Relaxed structures from a DFT study of a free-standing 0.94 nm diameter [110] nanowire of NiAl (Pm-3m); 24 atoms per repeat

They can include metastable forms, forms that only their symmetry keeps from distorting, and reference structures, such as a clean host or a free molecule. Many lattices were held, and may come from another functional.

A wire (12 Al and 12 Ni atoms), relaxed in PBEsol:
24
Lattice="4.0469 0 0 0 19.8 0 0 -9.9 17.1473" pbc="T F F"
Al 2.023 3.962 4.41
Al 0 5.938 4.41
Ni 0 3.874 5.705
Ni 2.023 6.026 5.705
Ni 2.023 2.134 5.924
Ni 0 7.766 5.924
Al 0 1.831 7.165
Al 2.023 4.011 7.185
Al 0 5.889 7.185
Al 2.023 8.069 7.165
Ni 2.023 2.037 8.574
Ni 0 3.928 8.574
Ni 2.023 5.972 8.574
Ni 0 7.863 8.574
Al 0 1.831 9.982
Al 2.023 4.011 9.962
Al 0 5.889 9.962
Al 2.023 8.069 9.982
Ni 2.023 2.134 11.223
Ni 0 7.766 11.223
Ni 0 3.874 11.442
Ni 2.023 6.026 11.442
Al 2.023 3.962 12.737
Al 0 5.938 12.737

A wire (12 Al and 12 Ni atoms), relaxed in r2SCAN:
24
Lattice="4.0469 0 0 0 19.8 0 0 -9.9 17.1473" pbc="T F F"
Al 2.023 3.96 4.413
Al 0 5.94 4.413
Ni 0 3.888 5.702
Ni 2.023 6.012 5.702
Ni 2.023 2.13 5.913
Ni 0 7.77 5.913
Al 0 1.835 7.167
Al 2.023 4.001 7.184
Al 0 5.899 7.185
Al 2.023 8.066 7.167
Ni 2.023 2.032 8.574
Ni 0 3.939 8.574
Ni 2.023 5.961 8.574
Ni 0 7.868 8.574
Al 0 1.834 9.98
Al 2.023 4.001 9.963
Al 0 5.899 9.963
Al 2.023 8.065 9.981
Ni 2.023 2.13 11.234
Ni 0 7.769 11.235
Ni 0 3.888 11.445
Ni 2.023 6.012 11.445
Al 2.023 3.96 12.734
Al 0 5.94 12.734
